Relaxed point defects in Rh2Ge3Se3 (R-3)

Each is one defect in a periodic cell, named by the atoms that it adds and removes. Nearby atoms may have rearranged, and its site needn't be the most stable one. Unless it was free, the lattice is the bulk crystal's, which may come from another functional.

One interstitial Ge atom (Ge25Rh16Se24, charge -4), loosely relaxed in r2SCAN:
65
Lattice="-6.0626 -10.5008 0 -12.1253 0 0 0 -7.0005 -9.953" pbc="T T T"
Se -15.181 -16.75 -8.959
Se -8.213 -15.292 -8.951
Se -12.969 -9.985 -8.943
Rh -12.116 -14.003 -8.725
Rh -6.067 -14.01 -8.726
Rh -3.021 -8.76 -8.717
Rh -9.087 -8.74 -8.721
Ge -4.502 -12.275 -8.151
Ge -8.387 -10.977 -8.169
Ge -5.296 -8.2 -8.172
Ge -17.066 -15.764 -7.595
Ge -11.169 -8.838 -7.595
Ge -2.074 -6.901 -7.59
Ge -10.073 -14.065 -7.456
Ge -13.1 -12.207 -7.455
Ge -13.198 -15.736 -7.45
Ge -6.056 -10.476 -7.428
Ge -6.976 -13.386 -6.576
Ge -3.144 -9.855 -6.568
Ge -8.077 -8.303 -6.57
Rh -12.125 -7.002 -6.333
Rh -9.061 -12.283 -6.231
Rh -15.144 -12.215 -6.226
Rh -6.11 -7.002 -6.222
Se -15.116 -14.719 -6.085
Se -11.254 -11.044 -6.1
Se -3.943 -5.726 -6.094
Se -5.238 -12.491 -4.956
Se -13.377 -8.695 -4.997
Se -10.042 -7.243 -4.985
Se -12.956 -5.084 -4.978
Se -8.199 -10.223 -4.947
Se -4.751 -8.778 -4.932
Se -14.241 -11.79 -3.951
Se -6.93 -6.454 -3.935
Se -3.082 -2.788 -3.946
Rh -12.071 -10.483 -3.769
Rh -3.033 -5.301 -3.768
Rh -9.13 -5.222 -3.768
Rh -6.056 -10.504 -3.662
Ge -10.081 -9.206 -3.43
Ge -15.057 -7.666 -3.429
Ge -11.232 -4.132 -3.42
Ge -11.015 -12.274 -2.606
Ge -5.12 -5.318 -2.614
Ge -8.108 -3.397 -2.616
Ge -16.139 -10.633 -2.387
Ge -6.972 -8.673 -2.384
Ge -1.13 -1.713 -2.394
Ge -12.97 -9.801 -1.645
Ge -9.266 -6.337 -1.636
Ge -14.131 -4.863 -1.634
Rh -6.064 -3.5 -1.364
Rh -15.106 -8.778 -1.311
Rh -9.093 -8.697 -1.308
Rh -12.179 -3.527 -1.307
Se -5.163 -7.512 -1.055
Se -9.086 -11.216 -1.049
Se -9.99 -2.248 -1.041
Se -11.285 -8.915 -0.109
Se -14.174 -6.772 -0.128
Se -10.879 -5.318 -0.1
Se -7.396 -5.259 -0.12
Se -3.888 -3.8 -0.104
Se -6.899 -1.47 -0.109

One interstitial Ge atom (Ge25Rh16Se24, charge -1, atomic moments summing to 0.7 μB), relaxed in r2SCAN:
65
Lattice="-6.0626 -10.5008 0 -12.1253 0 0 0 -7.0005 -9.953" pbc="T T T"
Se -11.322 -16.01 -9.936
Se -14.229 -13.795 -9.936
Se -10.889 -12.3 -9.882
Se -7.347 -12.278 -9.906
Se -3.974 -10.826 -9.888
Se -6.894 -8.606 -9.928
Se -8.204 -15.371 -8.887
Se -9.106 -6.346 -8.862
Ge -13.056 -9.995 -8.79
Rh -6.03 -14.083 -8.662
Rh -3.123 -8.799 -8.662
Rh -12.136 -14.071 -8.613
Rh -9.053 -8.866 -8.636
Ge -4.025 -12.803 -8.334
Ge -9.004 -11.227 -8.306
Ge -5.201 -7.661 -8.318
Ge -11.221 -8.907 -7.538
Ge -2.01 -6.993 -7.549
Ge -11.02 -5.385 -7.523
Ge -10.085 -14.212 -7.332
Ge -13.032 -12.321 -7.26
Ge -7.197 -5.281 -7.338
Ge -6.965 -13.47 -6.525
Ge -3.106 -9.916 -6.546
Ge -8.12 -8.352 -6.507
Rh -9.066 -12.379 -6.203
Rh -15.16 -12.292 -6.199
Rh -12.119 -7.064 -6.205
Rh -6.127 -7.067 -6.184
Se -9.079 -4.3 -5.98
Se -11.263 -11.179 -5.944
Se -3.947 -5.791 -5.949
Se -5.24 -12.508 -4.963
Se -8.191 -10.317 -4.959
Se -4.779 -8.853 -4.95
Se -13.407 -8.772 -4.943
Se -10.027 -7.322 -4.92
Se -12.966 -5.098 -4.909
Se -14.255 -11.86 -3.915
Se -6.942 -6.534 -3.874
Se -3.125 -2.863 -3.912
Rh -12.113 -10.563 -3.685
Rh -6.078 -10.539 -3.688
Rh -9.133 -5.293 -3.673
Rh -3.032 -5.349 -3.649
Ge -10.122 -9.276 -3.365
Ge -15.062 -7.726 -3.351
Ge -11.227 -4.157 -3.346
Ge -8.078 -3.468 -2.575
Ge -4.987 -1.874 -2.57
Ge -5.136 -5.403 -2.529
Ge -7.022 -8.742 -2.374
Ge -1.187 -1.669 -2.35
Ge -16.176 -10.683 -2.342
Ge -13.044 -9.951 -1.56
Ge -9.212 -6.39 -1.53
Ge -14.157 -4.769 -1.504
Rh -6.066 -3.588 -1.264
Rh -15.138 -8.848 -1.216
Rh -9.131 -8.773 -1.233
Rh -12.145 -3.445 -1.196
Se -9.849 -2.339 -1.057
Se -3.161 -0.809 -1.063
Se -5.211 -7.618 -1.013
Se -12.262 -0.921 -0.072

One interstitial Ge atom (Ge25Rh16Se24, charge -3, atomic moments summing to 0.7 μB), loosely relaxed in r2SCAN:
65
Lattice="-6.0626 -10.5008 0 -12.1253 0 0 0 -7.0005 -9.953" pbc="T T T"
Se -11.346 -16.037 -9.94
Se -14.23 -13.815 -9.923
Se -10.872 -12.371 -9.893
Se -7.357 -12.26 -9.909
Se -3.966 -10.843 -9.901
Se -6.897 -8.616 -9.946
Ge -13.025 -9.919 -8.981
Se -8.255 -15.325 -8.853
Se -9.055 -6.33 -8.839
Rh -6.05 -14.051 -8.66
Rh -9.055 -8.859 -8.655
Rh -3.095 -8.819 -8.673
Rh -12.136 -14.089 -8.603
Ge -4.037 -12.799 -8.323
Ge -9.026 -11.219 -8.302
Ge -5.194 -7.693 -8.324
Ge -11.266 -8.793 -7.716
Ge -1.967 -7.012 -7.617
Ge -11.061 -5.429 -7.616
Ge -10.104 -14.219 -7.308
Ge -13.038 -12.268 -7.313
Ge -7.184 -5.284 -7.305
Ge -3.081 -9.934 -6.557
Ge -6.966 -13.467 -6.499
Ge -8.119 -8.377 -6.512
Rh -9.078 -12.376 -6.198
Rh -15.15 -12.304 -6.213
Rh -12.117 -7.072 -6.232
Rh -6.122 -7.097 -6.186
Se -11.275 -11.143 -5.993
Se -3.949 -5.816 -5.964
Se -9.073 -4.309 -5.982
Se -13.398 -8.787 -4.953
Se -17.356 -12.528 -4.927
Se -8.188 -10.336 -4.944
Se -4.786 -8.904 -4.937
Se -10.029 -7.338 -4.934
Se -12.968 -5.119 -4.942
Se -14.208 -11.905 -3.941
Se -6.926 -6.556 -3.875
Se -3.095 -2.876 -3.903
Rh -12.086 -10.577 -3.695
Rh -3.042 -5.385 -3.672
Rh -9.126 -5.308 -3.69
Rh -6.096 -10.574 -3.63
Ge -10.108 -9.286 -3.357
Ge -15.089 -7.769 -3.359
Ge -11.228 -4.197 -3.369
Ge -5.147 -5.398 -2.563
Ge -8.073 -3.454 -2.614
Ge -4.953 -1.895 -2.589
Ge -7.001 -8.797 -2.273
Ge -1.046 -1.684 -2.137
Ge -16.472 -10.652 -1.978
Ge -13.081 -9.983 -1.587
Ge -9.203 -6.411 -1.549
Ge -14.159 -4.853 -1.544
Rh -6.065 -3.585 -1.28
Rh -15.142 -8.832 -1.187
Rh -9.14 -8.782 -1.21
Rh -12.154 -3.635 -1.208
Se -5.209 -7.541 -1.018
Se -9.924 -2.396 -1.029
Se -3.118 -0.829 -1.025
Se -12.131 -0.15 -0.028

One interstitial Se atom (Ge24Rh16Se25, charge +2), relaxed in r2SCAN:
65
Lattice="-6.0626 -10.5008 0 -12.1253 0 0 0 -7.0005 -9.953" pbc="T T T"
Se -7.289 -12.246 -9.942
Se -3.97 -10.766 -9.945
Se -8.449 -15.16 -8.9
Se -12.994 -9.948 -8.921
Se -12.162 -6.383 -8.942
Se -8.959 -6.24 -8.872
Rh -6.067 -14.197 -8.741
Rh -12.141 -13.955 -8.683
Rh -9.055 -8.795 -8.696
Rh -3.106 -8.731 -8.71
Ge -4.014 -12.76 -8.413
Ge -8.969 -11.167 -8.375
Ge -5.201 -7.637 -8.38
Ge -11.137 -8.943 -7.551
Ge -2.234 -6.818 -7.597
Ge -16.709 -15.657 -7.398
Ge -13.073 -12.136 -7.415
Ge -7.087 -5.207 -7.4
Ge -10.178 -14.032 -7.326
Ge -6.99 -13.442 -6.556
Ge -3.155 -9.835 -6.579
Ge -8.064 -8.303 -6.563
Rh -12.104 -6.971 -6.44
Rh -15.166 -12.204 -6.254
Rh -9.071 -12.255 -6.235
Rh -6.082 -7.009 -6.231
Se -11.258 -11.042 -6.025
Se -4.002 -5.645 -5.974
Se -14.926 -14.643 -5.923
Se -13.391 -8.669 -5.063
Se -5.24 -12.458 -5.017
Se -8.168 -10.233 -4.984
Se -4.782 -8.793 -4.977
Se -10.021 -7.238 -5.02
Se -12.96 -5.05 -5.01
Se -14.271 -11.747 -3.957
Se -9.126 -13.259 -3.931
Se -6.934 -6.48 -3.926
Rh -12.095 -10.474 -3.752
Rh -6.069 -10.499 -3.694
Rh -3.036 -5.273 -3.732
Rh -9.113 -5.202 -3.723
Ge -10.097 -9.208 -3.424
Ge -15.063 -7.648 -3.423
Ge -11.224 -4.098 -3.408
Ge -11.024 -12.276 -2.59
Ge -5.142 -5.29 -2.614
Ge -8.116 -3.361 -2.564
Ge -16.152 -10.603 -2.406
Ge -7.018 -8.69 -2.414
Ge -1.134 -1.7 -2.413
Ge -13.033 -9.863 -1.631
Ge -9.223 -6.338 -1.608
Ge -14.159 -4.772 -1.605
Rh -15.119 -8.763 -1.275
Rh -9.133 -8.695 -1.277
Rh -12.166 -3.488 -1.273
Rh -6.062 -3.507 -1.294
Se -9.1 -11.221 -1.064
Se -5.19 -7.523 -1.122
Se -9.99 -2.207 -1.043
Se -11.33 -8.947 -0.031
Se -14.239 -6.727 -0.039
Se -10.845 -5.268 -0.019
Se -6.899 -1.545 -0.017

One interstitial Se atom (Ge24Rh16Se25, charge +4), relaxed in r2SCAN:
65
Lattice="-6.0626 -10.5008 0 -12.1253 0 0 0 -7.0005 -9.953" pbc="T T T"
Se -8.189 -15.275 -8.916
Se -12.979 -9.95 -8.896
Se -9.126 -6.297 -8.904
Rh -12.126 -14.012 -8.683
Rh -6.019 -13.979 -8.716
Rh -9.101 -8.781 -8.697
Rh -3.059 -8.718 -8.72
Ge -3.988 -12.738 -8.41
Ge -9.019 -11.159 -8.405
Ge -5.168 -7.604 -8.4
Ge -17.041 -15.774 -7.545
Ge -11.187 -8.832 -7.548
Ge -2.075 -6.864 -7.546
Ge -10.082 -14.108 -7.405
Ge -13.049 -12.21 -7.388
Ge -7.17 -5.208 -7.386
Ge -6.934 -13.151 -6.709
Ge -3.241 -9.921 -6.699
Ge -8.09 -8.299 -6.574
Rh -9.065 -12.263 -6.261
Rh -15.159 -12.223 -6.255
Rh -6.097 -7.013 -6.248
Rh -12.158 -6.976 -6.141
Se -15.126 -14.732 -6.031
Se -11.249 -11.068 -6.046
Se -3.932 -5.727 -6.046
Se -13.301 -8.962 -5.15
Se -0.802 -4.795 -5.133
Se -5.227 -12.422 -5.021
Se -8.183 -10.251 -4.987
Se -4.86 -8.826 -5.044
Se -9.962 -7.259 -4.966
Se -14.261 -11.795 -3.941
Se -6.925 -6.467 -3.948
Se -3.05 -2.81 -3.941
Rh -2.897 -5.343 -3.76
Rh -12.062 -10.532 -3.731
Rh -6.066 -10.506 -3.698
Se -13.149 -7.018 -3.689
Rh -9.111 -5.223 -3.728
Ge -10.06 -9.239 -3.395
Ge -11.17 -4.085 -3.352
Ge -3.495 -7.688 -3.248
Ge -5.143 -5.323 -2.611
Ge -8.09 -3.397 -2.578
Ge -4.927 -1.806 -2.561
Ge -16.155 -10.679 -2.388
Ge -7.026 -8.71 -2.406
Ge -1.104 -1.701 -2.379
Ge -13.032 -9.93 -1.577
Ge -9.182 -6.353 -1.591
Ge -14.168 -4.733 -1.506
Rh -9.095 -8.724 -1.254
Rh -6.043 -3.512 -1.303
Rh -15.168 -8.828 -1.231
Rh -12.146 -3.492 -1.244
Se -9.06 -11.225 -1.055
Se -5.239 -7.554 -1.051
Se -9.978 -2.251 -1.032
Se -11.301 -8.971 -0.026
Se -14.236 -6.757 -0.023
Se -10.847 -5.303 -0.009
Se -7.335 -5.208 -0.018
Se -3.945 -3.753 -0.005
Se -6.905 -1.577 0

One interstitial Se atom (Ge24Rh16Se25, charge -2), loosely relaxed in r2SCAN:
65
Lattice="-6.0626 -10.5008 0 -12.1253 0 0 0 -7.0005 -9.953" pbc="T T T"
Se -15.182 -16.754 -8.952
Se -8.206 -15.29 -8.954
Se -12.969 -9.983 -8.942
Rh -12.117 -14.001 -8.708
Rh -6.065 -13.991 -8.721
Rh -3.032 -8.765 -8.714
Rh -9.077 -8.749 -8.721
Ge -4.381 -12.366 -8.22
Ge -8.568 -11.038 -8.244
Ge -5.273 -8.088 -8.222
Ge -17.066 -15.765 -7.592
Ge -11.175 -8.832 -7.596
Ge -2.061 -6.899 -7.592
Se -6.065 -10.502 -7.514
Ge -10.08 -14.083 -7.431
Ge -13.087 -12.202 -7.432
Ge -7.147 -5.234 -7.435
Ge -6.966 -13.39 -6.562
Ge -3.102 -9.834 -6.55
Ge -8.118 -8.279 -6.552
Rh -12.123 -7.001 -6.33
Rh -9.05 -12.281 -6.231
Rh -15.158 -12.197 -6.227
Rh -6.115 -7.027 -6.224
Se -15.121 -14.716 -6.079
Se -11.254 -11.038 -6.087
Se -3.942 -5.731 -6.074
Se -13.376 -8.693 -5
Se -10.038 -7.244 -4.991
Se -12.955 -5.071 -4.992
Se -5.224 -12.497 -4.938
Se -8.206 -10.23 -4.946
Se -4.758 -8.778 -4.935
Se -14.235 -11.783 -3.958
Se -3.073 -2.789 -3.95
Se -6.931 -6.457 -3.939
Rh -12.071 -10.485 -3.762
Rh -3.031 -5.302 -3.764
Rh -9.128 -5.218 -3.761
Rh -6.062 -10.502 -3.67
Ge -10.081 -9.206 -3.424
Ge -15.061 -7.666 -3.428
Ge -11.23 -4.132 -3.418
Ge -11.009 -12.279 -2.611
Ge -5.12 -5.32 -2.62
Ge -8.101 -3.395 -2.621
Ge -16.145 -10.627 -2.395
Ge -6.977 -8.675 -2.389
Ge -1.128 -1.71 -2.396
Ge -12.973 -9.806 -1.63
Ge -9.257 -6.334 -1.623
Ge -14.122 -4.869 -1.627
Rh -6.059 -3.502 -1.356
Rh -15.113 -8.783 -1.307
Rh -9.09 -8.699 -1.301
Rh -12.172 -3.521 -1.299
Se -9.083 -11.216 -1.053
Se -5.172 -7.515 -1.064
Se -9.992 -2.244 -1.052
Se -11.288 -8.931 -0.079
Se -14.194 -6.763 -0.095
Se -10.865 -5.309 -0.069
Se -7.374 -5.252 -0.115
Se -3.89 -3.772 -0.105
Se -6.912 -1.486 -0.108

Rh in place of one Ge atom (Ge23Rh17Se24, charge +1), loosely relaxed in r2SCAN:
64
Lattice="-6.0626 -10.5008 0 -12.1253 0 0 0 -7.0005 -9.953" pbc="T T T"
Se -11.276 -15.988 -9.94
Se -14.223 -13.693 -9.89
Se -3.966 -10.748 -9.945
Se -6.89 -8.55 -9.945
Se -8.168 -15.299 -8.931
Se -12.978 -9.953 -8.903
Se -9.118 -6.277 -8.909
Rh -12.068 -14.068 -8.685
Rh -6.016 -13.995 -8.698
Rh -9.09 -8.791 -8.691
Rh -3.059 -8.725 -8.68
Ge -8.992 -11.165 -8.381
Ge -5.165 -7.629 -8.357
Ge -4.049 -12.679 -8.346
Ge -17.057 -15.785 -7.55
Rh -13.045 -11.963 -7.594
Ge -11.166 -8.803 -7.538
Ge -2.033 -6.891 -7.546
Ge -10.033 -14.17 -7.411
Ge -7.185 -5.235 -7.378
Ge -6.959 -13.39 -6.565
Ge -3.116 -9.805 -6.529
Ge -8.108 -8.3 -6.546
Rh -9.07 -12.311 -6.268
Rh -12.117 -6.994 -6.264
Rh -15.179 -12.178 -6.215
Rh -6.104 -7.021 -6.218
Se -11.385 -11.103 -6.131
Se -15.106 -14.732 -6.025
Se -3.921 -5.743 -6.01
Se -5.209 -12.455 -4.994
Se -8.206 -10.273 -4.998
Se -4.8 -8.792 -4.962
Se -13.407 -8.69 -4.968
Se -10.009 -7.253 -4.96
Se -12.958 -5.034 -4.965
Se -14.276 -11.766 -3.917
Se -6.931 -6.484 -3.918
Se -3.071 -2.78 -3.949
Rh -12.116 -10.489 -3.716
Rh -6.069 -10.506 -3.684
Rh -3.036 -5.29 -3.715
Rh -9.111 -5.222 -3.713
Ge -10.105 -9.221 -3.399
Ge -15.076 -7.655 -3.386
Ge -11.211 -4.111 -3.401
Ge -11.013 -12.29 -2.592
Ge -5.135 -5.313 -2.585
Ge -8.104 -3.381 -2.572
Ge -16.147 -10.618 -2.398
Ge -6.998 -8.695 -2.398
Ge -1.134 -1.722 -2.411
Ge -13.03 -9.882 -1.574
Ge -9.165 -6.345 -1.587
Ge -14.175 -4.782 -1.579
Rh -15.136 -8.775 -1.257
Rh -9.092 -8.718 -1.266
Rh -12.167 -3.515 -1.261
Rh -6.062 -3.5 -1.301
Se -9.073 -11.236 -1.053
Se -5.196 -7.534 -1.051
Se -9.996 -2.223 -1.033
Se -10.828 -5.305 -0.012
Se -7.329 -5.209 -0.009

Rh in place of one Ge atom (Ge23Rh17Se24, charge -1, atomic moments summing to 1.8 μB), loosely relaxed in r2SCAN:
64
Lattice="-6.0626 -10.5008 0 -12.1253 0 0 0 -7.0005 -9.953" pbc="T T T"
Se -14.228 -13.726 -9.927
Se -10.863 -12.307 -9.93
Se -7.336 -12.205 -9.949
Se -3.949 -10.746 -9.938
Se -6.889 -8.551 -9.941
Se -12.969 -9.838 -8.952
Se -8.184 -15.282 -8.917
Se -9.125 -6.277 -8.913
Rh -12.115 -14.09 -8.661
Rh -6.008 -13.993 -8.696
Rh -9.09 -8.788 -8.688
Rh -3.065 -8.693 -8.692
Ge -3.996 -12.708 -8.361
Ge -9.013 -11.161 -8.365
Ge -5.17 -7.619 -8.357
Rh -13.059 -11.924 -7.639
Ge -17.066 -15.79 -7.548
Ge -11.177 -8.82 -7.53
Ge -2.031 -6.878 -7.547
Ge -10.104 -14.128 -7.365
Ge -7.191 -5.227 -7.356
Ge -6.96 -13.383 -6.566
Ge -3.089 -9.864 -6.573
Ge -8.105 -8.293 -6.551
Rh -12.114 -6.995 -6.259
Rh -9.065 -12.29 -6.247
Rh -15.197 -12.238 -6.219
Rh -6.106 -7.019 -6.217
Se -11.35 -11.08 -6.128
Se -3.927 -5.735 -6.002
Se -9.063 -4.249 -6.018
Se -5.226 -12.467 -4.973
Se -8.181 -10.259 -4.996
Se -4.782 -8.811 -4.98
Se -13.394 -8.709 -4.978
Se -10.009 -7.255 -4.955
Se -12.963 -5.047 -4.954
Se -14.255 -11.784 -3.944
Se -6.926 -6.482 -3.912
Se -3.068 -2.777 -3.938
Rh -12.091 -10.496 -3.723
Rh -6.068 -10.506 -3.673
Rh -3.037 -5.294 -3.706
Rh -9.117 -5.225 -3.701
Ge -10.087 -9.233 -3.406
Ge -15.063 -7.665 -3.396
Ge -11.223 -4.122 -3.398
Ge -11.01 -12.294 -2.592
Ge -5.132 -5.325 -2.572
Ge -8.1 -3.381 -2.573
Ge -16.135 -10.626 -2.408
Ge -6.99 -8.687 -2.391
Ge -1.125 -1.713 -2.405
Ge -13.029 -9.889 -1.597
Ge -9.186 -6.342 -1.57
Ge -14.167 -4.783 -1.571
Rh -15.127 -8.784 -1.271
Rh -9.091 -8.719 -1.266
Rh -12.164 -3.501 -1.275
Rh -6.057 -3.503 -1.297
Se -9.076 -11.227 -1.059
Se -5.191 -7.528 -1.053
Se -9.989 -2.23 -1.037
Se -11.287 -8.984 -0.007

Rh in place of one Ge atom (Ge23Rh17Se24, charge -3, atomic moments summing to 1.8 μB), loosely relaxed in r2SCAN:
64
Lattice="-6.0626 -10.5008 0 -12.1253 0 0 0 -7.0005 -9.953" pbc="T T T"
Se -7.466 -12.152 -9.87
Se -3.972 -10.752 -9.931
Se -6.9 -8.53 -9.946
Se -15.195 -16.699 -8.924
Se -8.159 -15.292 -8.932
Se -12.976 -9.972 -8.902
Rh -12.151 -14.012 -8.679
Rh -6.026 -13.986 -8.68
Rh -3.051 -8.72 -8.682
Rh -9.097 -8.646 -8.722
Rh -9.283 -11.299 -8.501
Ge -4.037 -12.705 -8.358
Ge -5.153 -7.609 -8.376
Ge -11.14 -8.809 -7.582
Ge -17.069 -15.775 -7.545
Ge -10.031 -13.96 -7.486
Ge -2.044 -6.875 -7.536
Ge -13.034 -12.191 -7.375
Ge -7.179 -5.214 -7.383
Ge -6.982 -13.352 -6.561
Ge -3.094 -9.838 -6.552
Ge -8.08 -8.316 -6.607
Rh -12.111 -7.007 -6.274
Rh -6.094 -7.013 -6.25
Rh -15.138 -12.206 -6.241
Rh -9.055 -12.34 -6.094
Se -11.206 -11.042 -6.064
Se -3.913 -5.686 -6.052
Se -15.115 -14.719 -6.016
Se -5.214 -12.468 -4.968
Se -8.146 -10.246 -4.987
Se -4.777 -8.808 -4.977
Se -13.379 -8.717 -4.987
Se -10.001 -7.259 -4.971
Se -12.948 -5.06 -4.946
Se -14.234 -11.788 -3.933
Se -6.92 -6.473 -3.941
Se -3.053 -2.789 -3.856
Rh -12.064 -10.497 -3.719
Rh -6.049 -10.505 -3.66
Rh -3.04 -5.306 -3.704
Rh -9.11 -5.225 -3.715
Ge -10.052 -9.226 -3.411
Ge -15.076 -7.674 -3.42
Ge -11.22 -4.145 -3.377
Ge -11.005 -12.292 -2.554
Ge -5.148 -5.317 -2.568
Ge -8.105 -3.4 -2.558
Ge -16.132 -10.648 -2.373
Ge -6.99 -8.681 -2.404
Ge -1.121 -1.713 -2.384
Ge -13.021 -9.883 -1.594
Ge -9.152 -6.336 -1.572
Ge -14.179 -4.786 -1.584
Rh -15.122 -8.761 -1.283
Rh -9.077 -8.71 -1.27
Rh -12.185 -3.521 -1.269
Rh -6.071 -3.498 -1.29
Se -9.06 -11.221 -1.033
Se -5.214 -7.509 -1.049
Se -9.967 -2.287 -0.999
Se -10.908 -5.359 -0.088
Se -11.282 -8.948 -0.012
Se -14.265 -6.737 -0.011

Rh in place of one Ge atom (Ge23Rh17Se24, charge -2, atomic moments summing to 2.6 μB), loosely relaxed in r2SCAN:
64
Lattice="-6.0626 -10.5008 0 -12.1253 0 0 0 -7.0005 -9.953" pbc="T T T"
Se -14.21 -13.722 -9.918
Se -10.865 -12.304 -9.928
Se -7.335 -12.2 -9.946
Se -3.952 -10.746 -9.936
Se -6.891 -8.557 -9.939
Se -12.967 -9.86 -8.956
Se -8.176 -15.288 -8.924
Se -9.117 -6.276 -8.906
Rh -12.084 -14.094 -8.702
Rh -6.004 -13.988 -8.688
Rh -9.089 -8.792 -8.684
Rh -3.058 -8.694 -8.699
Ge -9.023 -11.164 -8.364
Ge -5.163 -7.619 -8.363
Ge -4.001 -12.695 -8.333
Rh -13.113 -11.925 -7.611
Ge -2.021 -6.882 -7.558
Ge -17.052 -15.784 -7.544
Ge -11.183 -8.831 -7.535
Ge -10.12 -14.119 -7.366
Ge -7.156 -5.194 -7.353
Ge -6.973 -13.389 -6.561
Ge -3.051 -9.89 -6.59
Ge -8.096 -8.287 -6.555
Rh -12.11 -6.997 -6.267
Rh -9.072 -12.292 -6.248
Rh -15.258 -12.226 -6.176
Rh -6.099 -7.014 -6.223
Se -11.37 -11.085 -6.133
Se -3.919 -5.738 -6.007
Se -9.062 -4.233 -6.013
Se -8.181 -10.253 -4.999
Se -4.765 -8.812 -4.982
Se -13.383 -8.701 -4.971
Se -10.007 -7.256 -4.961
Se -12.962 -5.057 -4.957
Se -5.272 -12.486 -4.945
Se -14.266 -11.779 -3.939
Se -6.923 -6.473 -3.914
Se -3.069 -2.781 -3.939
Rh -12.094 -10.491 -3.728
Rh -6.072 -10.501 -3.67
Rh -3.032 -5.3 -3.704
Rh -9.124 -5.225 -3.701
Ge -10.087 -9.234 -3.412
Ge -15.063 -7.672 -3.395
Ge -11.233 -4.124 -3.395
Ge -11.017 -12.291 -2.6
Ge -5.128 -5.325 -2.573
Ge -8.109 -3.382 -2.571
Ge -16.137 -10.62 -2.405
Ge -6.98 -8.674 -2.396
Ge -1.127 -1.712 -2.404
Ge -13.023 -9.893 -1.598
Ge -9.19 -6.34 -1.564
Ge -14.162 -4.79 -1.568
Rh -15.121 -8.784 -1.265
Rh -9.08 -8.723 -1.277
Rh -12.165 -3.5 -1.275
Rh -6.058 -3.502 -1.305
Se -9.082 -11.229 -1.065
Se -5.182 -7.519 -1.047
Se -9.993 -2.228 -1.033
Se -11.274 -9.007 -0.039

Rh in place of one Ge atom (Ge23Rh17Se24, charge -4, atomic moments summing to 0.9 μB), relaxed in r2SCAN:
64
Lattice="-6.0626 -10.5008 0 -12.1253 0 0 0 -7.0005 -9.953" pbc="T T T"
Se -3.969 -10.753 -9.931
Se -6.897 -8.539 -9.938
Se -7.5 -12.12 -9.84
Se -15.192 -16.699 -8.921
Se -8.154 -15.286 -8.93
Se -12.977 -9.973 -8.904
Rh -12.154 -14.01 -8.674
Rh -6.022 -13.99 -8.684
Rh -3.05 -8.719 -8.686
Rh -9.089 -8.629 -8.717
Rh -9.389 -11.273 -8.505
Ge -4.039 -12.704 -8.362
Ge -5.152 -7.608 -8.379
Ge -11.122 -8.855 -7.579
Ge -17.078 -15.781 -7.541
Ge -10.03 -13.936 -7.49
Ge -2.038 -6.878 -7.535
Ge -13.032 -12.181 -7.376
Ge -7.181 -5.214 -7.381
Ge -6.983 -13.33 -6.579
Ge -3.095 -9.84 -6.558
Ge -8.072 -8.317 -6.608
Rh -12.106 -7.026 -6.275
Rh -6.093 -7.011 -6.25
Rh -15.14 -12.206 -6.244
Rh -9.053 -12.326 -6.089
Se -11.189 -11.025 -6.091
Se -3.91 -5.685 -6.051
Se -15.111 -14.719 -6.014
Se -5.21 -12.468 -4.965
Se -8.135 -10.244 -4.999
Se -4.775 -8.81 -4.976
Se -13.383 -8.73 -4.985
Se -9.997 -7.267 -4.972
Se -12.945 -5.066 -4.947
Se -14.222 -11.802 -3.937
Se -6.921 -6.47 -3.945
Se -3.048 -2.789 -3.856
Rh -12.06 -10.501 -3.719
Rh -6.046 -10.506 -3.655
Rh -3.039 -5.314 -3.701
Rh -9.114 -5.227 -3.714
Ge -10.048 -9.242 -3.408
Ge -15.072 -7.683 -3.416
Ge -11.223 -4.147 -3.381
Ge -5.154 -5.324 -2.56
Ge -8.1 -3.411 -2.551
Ge -11.006 -12.286 -2.548
Ge -16.121 -10.651 -2.371
Ge -6.991 -8.675 -2.407
Ge -1.116 -1.713 -2.383
Ge -13.018 -9.887 -1.595
Ge -9.147 -6.329 -1.567
Ge -14.186 -4.785 -1.584
Rh -15.116 -8.763 -1.276
Rh -9.074 -8.702 -1.271
Rh -12.188 -3.527 -1.272
Rh -6.063 -3.502 -1.296
Se -5.224 -7.494 -1.059
Se -9.051 -11.215 -1.035
Se -9.958 -2.301 -0.989
Se -10.929 -5.374 -0.103
Se -11.277 -8.94 -0.01
Se -14.27 -6.735 -0.007
